Relaxed structures from a DFT study of V on Si's site at the 30° Shockley partial in Si (Fd-3m)

They can include metastable forms and reference structures, such as a clean host or a free molecule. Learned potentials proposed many of the starting structures, and made any amorphous part.

The defect in the dipole's cell (Si575V, net moment 3 μB), relaxed in r2SCAN:
576
Lattice="20.5541 -18.8822 0.9265 19.5229 18.8822 -0.7957 0 0 15.3992" pbc="T T T"
Si 12.003 9.03 -0.318
Si 27.56 9.824 -0.265
Si 16.498 5.893 -0.152
Si 25.382 6.669 -0.177
Si 25.358 9.019 -0.186
Si 14.239 9.81 -0.203
Si 14.26 12.177 -0.181
Si 16.548 3.538 -0.086
Si 23.226 3.529 -0.073
Si 23.172 5.882 -0.126
Si 18.725 6.667 -0.124
Si 18.707 9.024 -0.14
Si 20.93 9.806 -0.136
Si 20.939 12.163 -0.107
Si 23.158 12.948 -0.134
Si 16.501 12.952 -0.117
Si 23.194 15.305 -0.067
Si 21.018 2.74 -0.048
Si 16.559 15.312 -0.042
Si 18.801 16.106 -0.019
Si 12.377 -0.41 0.14
Si 18.913 -0.397 0.081
Si 14.55 0.391 0.067
Si 21.119 0.385 0.061
Si 12.42 -2.777 0.265
Si 25.758 -2.749 0.253
Si 28.089 -6.66 0.403
Si 10.287 -6.034 0.435
Si 10.282 -3.726 0.435
Si 30.329 -3.445 0.444
Si 30.324 -5.836 0.504
Si 8.046 -6.726 0.554
Si 5.878 -2.775 0.668
Si 32.599 -2.717 0.829
Si 5.954 -0.395 0.846
Si 3.788 0.403 0.936
Si 39.551 -0.409 1.067
Si 37.36 0.398 1.121
Si 4.067 2.754 1.158
Si 6.333 3.531 1.241
Si 32.821 -0.377 1.284
Si 6.377 5.896 1.32
Si 33.116 3.608 1.435
Si 33.135 5.947 1.482
Si 8.627 6.649 1.518
Si 28.7 6.717 1.609
Si 28.683 9.055 1.629
Si 10.884 9.841 1.576
Si 9.185 -0.623 1.715
Si 10.95 2.695 1.68
Si 30.907 2.873 1.653
Si 13.136 5.881 1.68
Si 26.505 5.895 1.736
Si 15.359 9.031 1.737
Si 24.252 9.799 1.749
Si 13.173 3.518 1.762
Si 26.549 3.542 1.787
Si 19.842 5.881 1.809
Si 15.367 6.67 1.758
Si 22.06 6.663 1.799
Si 22.036 9.017 1.786
Si 17.591 9.809 1.783
Si 24.253 12.148 1.773
Si 17.607 12.169 1.811
Si 19.836 12.953 1.827
Si 28.831 -0.379 1.943
Si 24.479 0.388 1.939
Si 24.35 2.743 1.851
Si 17.677 2.75 1.859
Si 19.897 3.526 1.867
Si 19.887 15.31 1.9
Si 22.112 16.106 1.881
Si 15.595 -0.399 2.04
Si 22.273 -0.402 1.976
Si 11.245 0.369 2.037
Si 17.799 0.399 1.999
Si 17.965 -16.115 2.099
Si 20.19 -15.319 2.079
Si 20.176 -3.535 2.112
Si 15.725 -2.753 2.127
Si 22.396 -2.756 2.119
Si 20.242 -12.96 2.155
Si 15.824 -12.157 2.207
Si 22.472 -12.177 2.17
Si 15.822 -9.807 2.232
Si 22.483 -9.814 2.192
Si 18.042 -9.029 2.199
Si 24.72 -9.042 2.249
Si 18.018 -6.674 2.183
Si 24.708 -6.679 2.225
Si 13.57 -5.905 2.242
Si 20.237 -5.892 2.174
Si 13.525 -3.551 2.191
Si 26.902 -3.528 2.219
Si 11.381 -9.065 2.345
Si 26.94 -5.892 2.302
Si 9.169 -2.883 2.327
Si 29.126 -2.706 2.3
Si 30.891 0.614 2.264
Si 29.212 -9.851 2.398
Si 11.374 -6.727 2.37
Si 31.452 -6.659 2.462
Si 6.942 -5.957 2.498
Si 6.961 -3.618 2.545
Si 33.7 -5.906 2.66
Si 33.745 -3.541 2.737
Si 7.256 0.367 2.695
Si 36.012 -2.774 2.816
Si 2.717 -0.407 2.857
Si 0.525 0.398 2.912
Si 36.29 -0.42 3.039
Si 34.124 0.382 3.134
Si 7.476 2.707 3.151
Si 34.2 2.763 3.311
Si 32.028 6.716 3.426
Si 9.747 3.435 3.536
Si 29.792 3.716 3.544
Si 9.752 5.826 3.477
Si 29.788 6.024 3.544
Si 11.994 9.031 3.532
Si 11.988 6.65 3.578
Si 14.231 9.814 3.65
Si 27.581 9.81 3.584
Si 14.317 2.737 3.728
Si 27.654 2.767 3.714
Si 16.493 5.885 3.699
Si 23.183 5.882 3.721
Si 18.72 6.665 3.726
Si 25.394 6.673 3.67
Si 18.706 9.023 3.71
Si 25.368 9.024 3.663
Si 20.93 9.807 3.714
Si 14.252 12.184 3.674
Si 20.944 12.165 3.741
Si 16.494 12.954 3.739
Si 23.167 12.95 3.714
Si 27.697 0.4 3.84
Si 21.027 2.742 3.8
Si 16.542 3.527 3.766
Si 23.236 3.528 3.774
Si 16.547 15.314 3.818
Si 23.215 15.309 3.778
Si 18.787 16.106 3.838
Si 18.951 -0.382 3.912
Si 25.525 -0.401 3.912
Si 14.439 0.387 3.948
Si 21.162 0.389 3.898
Si 21.276 -16.117 3.998
Si 16.883 -15.314 4.047
Si 23.523 -15.336 4.011
Si 19.051 -2.731 4.017
Si 12.225 -0.428 4.046
Si 16.921 -12.956 4.115
Si 23.58 -12.984 4.09
Si 19.14 -12.17 4.089
Si 19.15 -9.812 4.122
Si 21.379 -9.039 4.112
Si 21.349 -6.679 4.109
Si 16.905 -5.893 4.109
Si 23.575 -5.902 4.136
Si 16.848 -3.538 4.05
Si 23.524 -3.544 4.067
Si 12.415 -2.774 4.123
Si 25.745 -2.749 4.107
Si 25.817 -12.186 4.161
Si 12.498 -9.834 4.24
Si 25.864 -9.816 4.181
Si 14.699 -9.029 4.158
Si 14.693 -6.679 4.154
Si 28.099 -9.041 4.293
Si 28.094 -6.66 4.253
Si 10.245 -5.915 4.292
Si 30.331 -5.841 4.349
Si 10.224 -3.554 4.298
Si 30.345 -3.454 4.287
Si 8.046 -6.726 4.406
Si 5.918 -2.792 4.511
Si 6.132 -0.43 4.634
Si 32.628 -2.737 4.658
Si 3.924 0.391 4.744
Si 30.935 0.611 4.719
Si 32.985 -0.408 5.029
Si 39.492 -0.408 4.957
Si 37.297 0.395 5.024
Si 4.083 2.755 5.003
Si 6.345 3.522 5.075
Si 6.384 5.89 5.161
Si 33.133 3.612 5.255
Si 33.143 5.95 5.326
Si 30.933 2.863 5.374
Si 8.63 6.647 5.364
Si 10.876 9.842 5.43
Si 10.921 2.682 5.545
Si 13.126 5.87 5.533
Si 28.698 6.721 5.507
Si 28.687 9.058 5.505
Si 13.157 3.502 5.616
Si 26.544 3.546 5.638
Si 26.501 5.899 5.594
Si 15.36 6.661 5.608
Si 22.062 6.662 5.645
Si 15.355 9.025 5.584
Si 22.037 9.016 5.634
Si 17.589 9.804 5.631
Si 24.252 9.796 5.598
Si 24.249 12.145 5.627
Si 28.988 -0.359 5.693
Si 17.683 2.747 5.708
Si 24.346 2.745 5.709
Si 19.9 3.526 5.714
Si 19.844 5.882 5.656
Si 17.61 12.164 5.658
Si 19.839 12.951 5.673
Si 19.894 15.309 5.743
Si 22.121 16.107 5.721
Si 15.631 -0.4 5.846
Si 17.828 0.395 5.824
Si 24.445 0.391 5.833
Si 20.181 -15.314 5.935
Si 20.165 -3.514 5.947
Si 22.249 -0.403 5.855
Si 17.954 -16.118 5.959
Si 20.239 -12.957 6.01
Si 22.477 -12.187 6.003
Si 22.522 -9.843 5.997
Si 18.022 -9.03 6.044
Si 18.019 -6.674 6.035
Si 20.226 -5.859 6.014
Si 13.534 -3.556 6.04
Si 15.732 -2.754 5.969
Si 22.392 -2.756 5.973
Si 11.089 0.35 5.986
Si 15.829 -12.153 6.053
Si 15.811 -9.801 6.068
Si 24.733 -9.041 6.085
Si 24.713 -6.675 6.076
Si 13.578 -5.909 6.085
Si 26.945 -5.882 6.147
Si 26.919 -3.512 6.065
Si 29.155 -2.692 6.134
Si 11.387 -9.068 6.175
Si 11.38 -6.731 6.172
Si 29.204 -9.851 6.252
Si 31.445 -6.657 6.317
Si 9.143 -2.873 6.304
Si 6.936 -5.959 6.352
Si 6.943 -3.622 6.423
Si 33.69 -5.899 6.52
Si 33.73 -3.531 6.604
Si 7.091 0.396 6.649
Si 35.992 -2.766 6.676
Si 2.778 -0.405 6.655
Si 0.584 0.401 6.722
Si 36.151 -0.402 6.935
Si 9.141 -0.62 6.958
Si 33.939 0.412 7.045
Si 7.447 2.726 7.021
Si 34.15 2.771 7.168
Si 9.745 5.832 7.331
Si 32.033 6.718 7.273
Si 9.731 3.444 7.392
Si 29.855 3.547 7.38
Si 29.834 5.907 7.387
Si 11.983 6.65 7.428
Si 11.994 9.03 7.381
Si 27.566 9.824 7.434
Si 16.498 5.89 7.548
Si 25.383 6.669 7.523
Si 25.362 9.019 7.514
Si 14.233 9.81 7.497
Si 14.258 12.177 7.518
Si 27.856 0.424 7.632
Si 14.33 2.737 7.574
Si 27.664 2.768 7.556
Si 16.549 3.533 7.614
Si 23.227 3.529 7.627
Si 23.173 5.882 7.573
Si 18.725 6.666 7.575
Si 18.706 9.024 7.56
Si 20.93 9.805 7.563
Si 20.939 12.163 7.593
Si 23.158 12.948 7.565
Si 16.5 12.952 7.582
Si 23.193 15.305 7.633
Si 25.644 -0.387 7.73
Si 21.019 2.739 7.652
Si 16.559 15.312 7.658
Si 18.8 16.106 7.68
Si 21.29 -16.112 7.841
Si 12.379 -0.411 7.839
Si 18.913 -0.397 7.781
Si 14.551 0.39 7.767
Si 21.12 0.384 7.76
Si 16.848 -15.333 7.9
Si 23.53 -15.319 7.861
Si 23.579 -12.959 7.94
Si 19.11 -12.186 7.938
Si 21.347 -6.58 7.943
Si 16.841 -3.538 7.904
Si 23.549 -3.524 7.914
Si 19.05 -2.75 7.879
Si 16.9 -12.982 7.966
Si 25.822 -12.191 8.006
Si 19.074 -9.844 7.971
Si 25.844 -9.821 8.033
Si 14.71 -9.034 8.016
V 21.371 -9.021 7.977
Si 14.685 -6.683 8.009
Si 16.898 -5.894 7.958
Si 23.587 -5.877 7.982
Si 12.423 -2.778 7.965
Si 25.769 -2.734 7.953
Si 12.496 -9.818 8.095
Si 28.082 -9.043 8.149
Si 28.086 -6.661 8.103
Si 10.289 -6.035 8.134
Si 10.284 -3.726 8.134
Si 30.328 -3.446 8.144
Si 30.321 -5.838 8.203
Si 8.048 -6.726 8.253
Si 5.877 -2.773 8.368
Si 32.598 -2.72 8.53
Si 5.952 -0.392 8.546
Si 3.787 0.41 8.639
Si 39.551 -0.408 8.766
Si 37.359 0.397 8.821
Si 4.064 2.763 8.863
Si 6.331 3.532 8.942
Si 32.819 -0.38 8.985
Si 6.376 5.897 9.019
Si 33.114 3.607 9.135
Si 33.135 5.947 9.182
Si 8.625 6.649 9.218
Si 28.702 6.717 9.309
Si 28.687 9.055 9.33
Si 10.877 9.841 9.278
Si 9.185 -0.624 9.414
Si 10.949 2.695 9.379
Si 30.906 2.873 9.354
Si 13.135 5.881 9.379
Si 26.506 5.896 9.436
Si 15.357 9.031 9.435
Si 24.253 9.798 9.448
Si 13.173 3.517 9.461
Si 26.55 3.542 9.487
Si 19.842 5.88 9.509
Si 15.366 6.669 9.457
Si 22.06 6.663 9.499
Si 22.037 9.016 9.485
Si 17.589 9.809 9.481
Si 24.254 12.148 9.472
Si 17.606 12.169 9.51
Si 19.835 12.952 9.526
Si 28.831 -0.379 9.643
Si 24.48 0.39 9.638
Si 17.678 2.746 9.561
Si 24.351 2.744 9.552
Si 19.897 3.525 9.566
Si 19.887 15.31 9.6
Si 22.112 16.106 9.58
Si 15.596 -0.4 9.741
Si 22.274 -0.402 9.676
Si 11.246 0.369 9.736
Si 17.801 0.393 9.703
Si 17.965 -16.117 9.797
Si 20.189 -15.314 9.778
Si 20.243 -12.956 9.848
Si 20.169 -3.52 9.827
Si 15.727 -2.754 9.827
Si 22.396 -2.756 9.817
Si 15.822 -12.157 9.905
Si 22.479 -12.185 9.879
Si 15.804 -9.805 9.947
Si 18.015 -9.033 9.896
Si 18.02 -6.676 9.879
Si 24.709 -6.683 9.92
Si 13.572 -5.906 9.942
Si 20.231 -5.869 9.873
Si 13.527 -3.553 9.892
Si 26.905 -3.527 9.919
Si 22.541 -9.838 9.956
Si 11.387 -9.065 10.049
Si 24.746 -9.048 9.969
Si 26.938 -5.892 10.002
Si 9.17 -2.883 10.026
Si 29.128 -2.705 10
Si 30.891 0.614 9.965
Si 29.203 -9.85 10.103
Si 11.376 -6.727 10.07
Si 31.45 -6.659 10.162
Si 6.942 -5.957 10.197
Si 6.961 -3.618 10.243
Si 33.699 -5.906 10.361
Si 33.744 -3.542 10.438
Si 7.256 0.366 10.395
Si 36.011 -2.775 10.516
Si 2.717 -0.407 10.557
Si 0.525 0.399 10.611
Si 36.289 -0.42 10.739
Si 34.124 0.382 10.833
Si 7.477 2.707 10.85
Si 34.2 2.763 11.01
Si 32.027 6.716 11.126
Si 9.747 3.435 11.235
Si 29.792 3.716 11.245
Si 9.752 5.826 11.176
Si 29.787 6.024 11.245
Si 11.994 9.031 11.232
Si 11.987 6.65 11.277
Si 14.232 9.814 11.349
Si 27.581 9.809 11.283
Si 14.316 2.737 11.427
Si 27.653 2.767 11.414
Si 16.493 5.885 11.398
Si 23.182 5.882 11.421
Si 18.72 6.664 11.425
Si 25.394 6.673 11.37
Si 18.706 9.023 11.408
Si 25.367 9.023 11.362
Si 20.929 9.806 11.412
Si 14.252 12.183 11.374
Si 20.944 12.165 11.44
Si 23.167 12.95 11.412
Si 16.494 12.954 11.438
Si 27.697 0.399 11.539
Si 21.027 2.742 11.5
Si 16.542 3.527 11.466
Si 23.235 3.527 11.475
Si 16.547 15.314 11.517
Si 23.215 15.308 11.477
Si 18.786 16.106 11.537
Si 18.952 -0.385 11.623
Si 25.525 -0.401 11.612
Si 14.438 0.386 11.648
Si 21.161 0.388 11.598
Si 21.276 -16.116 11.697
Si 16.883 -15.314 11.744
Si 23.522 -15.333 11.728
Si 19.051 -2.735 11.735
Si 12.225 -0.428 11.746
Si 16.92 -12.956 11.812
Si 23.579 -12.979 11.799
Si 19.14 -12.17 11.782
Si 19.15 -9.812 11.809
Si 21.38 -9.041 11.828
Si 21.35 -6.68 11.798
Si 16.905 -5.894 11.802
Si 23.576 -5.903 11.829
Si 16.848 -3.539 11.754
Si 23.525 -3.545 11.764
Si 12.415 -2.774 11.822
Si 25.745 -2.749 11.805
Si 25.818 -12.186 11.862
Si 25.873 -9.816 11.895
Si 14.696 -9.03 11.874
Si 14.693 -6.679 11.858
Si 12.496 -9.834 11.952
Si 28.105 -9.04 12.012
Si 28.096 -6.66 11.952
Si 10.245 -5.915 11.991
Si 30.332 -5.841 12.05
Si 10.224 -3.554 11.998
Si 30.346 -3.453 11.987
Si 8.046 -6.726 12.105
Si 5.918 -2.793 12.21
Si 6.134 -0.432 12.333
Si 32.629 -2.735 12.359
Si 3.926 0.386 12.445
Si 30.935 0.61 12.421
Si 32.986 -0.405 12.731
Si 39.492 -0.408 12.656
Si 37.298 0.397 12.723
Si 4.087 2.747 12.708
Si 6.347 3.52 12.776
Si 6.385 5.889 12.86
Si 33.134 3.612 12.955
Si 33.142 5.95 13.027
Si 30.933 2.863 13.075
Si 8.633 6.646 13.065
Si 10.885 9.843 13.134
Si 10.922 2.681 13.243
Si 13.126 5.87 13.232
Si 28.696 6.721 13.208
Si 28.682 9.058 13.207
Si 13.158 3.502 13.315
Si 26.542 3.545 13.339
Si 26.499 5.898 13.294
Si 15.36 6.662 13.307
Si 22.061 6.663 13.344
Si 15.357 9.025 13.282
Si 22.036 9.016 13.333
Si 17.59 9.804 13.33
Si 24.251 9.796 13.296
Si 24.249 12.145 13.327
Si 28.987 -0.36 13.393
Si 24.345 2.743 13.41
Si 17.681 2.751 13.409
Si 19.9 3.527 13.414
Si 19.844 5.882 13.356
Si 17.61 12.164 13.357
Si 19.839 12.95 13.372
Si 19.894 15.308 13.442
Si 22.121 16.103 13.42
Si 15.631 -0.399 13.546
Si 17.825 0.4 13.527
Si 24.444 0.389 13.533
Si 20.182 -15.317 13.634
Si 22.247 -0.404 13.555
Si 17.955 -16.116 13.657
Si 20.237 -12.958 13.704
Si 22.468 -12.172 13.717
Si 18.043 -9.029 13.74
Si 18.016 -6.674 13.732
Si 20.235 -5.893 13.718
Si 13.532 -3.555 13.741
Si 20.173 -3.536 13.665
Si 15.73 -2.754 13.67
Si 22.391 -2.757 13.67
Si 11.089 0.35 13.685
Si 15.828 -12.154 13.75
Si 15.823 -9.804 13.781
Si 22.484 -9.809 13.757
Si 24.723 -9.036 13.796
Si 24.715 -6.672 13.771
Si 13.576 -5.908 13.786
Si 26.95 -5.882 13.847
Si 26.918 -3.513 13.764
Si 29.154 -2.692 13.835
Si 11.38 -9.068 13.879
Si 11.378 -6.731 13.872
Si 29.216 -9.853 13.958
Si 31.447 -6.657 14.017
Si 9.143 -2.873 14.003
Si 6.935 -5.96 14.051
Si 6.943 -3.623 14.122
Si 33.692 -5.898 14.22
Si 33.731 -3.53 14.304
Si 7.091 0.395 14.348
Si 35.993 -2.765 14.376
Si 2.777 -0.411 14.354
Si 0.585 0.398 14.421
Si 36.153 -0.401 14.635
Si 9.142 -0.621 14.658
Si 33.945 0.42 14.745
Si 7.45 2.724 14.721
Si 34.159 2.782 14.868
Si 9.747 5.83 15.031
Si 32.031 6.716 14.973
Si 9.734 3.442 15.092
Si 29.852 3.544 15.08
Si 29.832 5.905 15.087
Si 11.986 6.65 15.128
Si 27.85 0.417 15.333
Si 14.329 2.738 15.273
Si 27.661 2.763 15.256
Si 25.637 -0.398 15.43
Si 21.29 -16.115 15.54
Si 16.862 -15.317 15.6
Si 23.53 -15.324 15.56
Si 23.58 -12.962 15.64
Si 19.134 -12.173 15.638
Si 16.84 -3.538 15.604
Si 23.531 -3.538 15.613
Si 19.049 -2.751 15.578
Si 16.911 -12.958 15.665
Si 25.824 -12.192 15.706
Si 19.146 -9.814 15.666
Si 25.845 -9.822 15.733
Si 14.708 -9.034 15.716
Si 21.373 -9.034 15.671
Si 14.684 -6.683 15.709
Si 21.353 -6.675 15.653
Si 16.897 -5.894 15.657
Si 23.582 -5.897 15.681
Si 12.493 -9.819 15.795
Si 28.087 -9.041 15.849
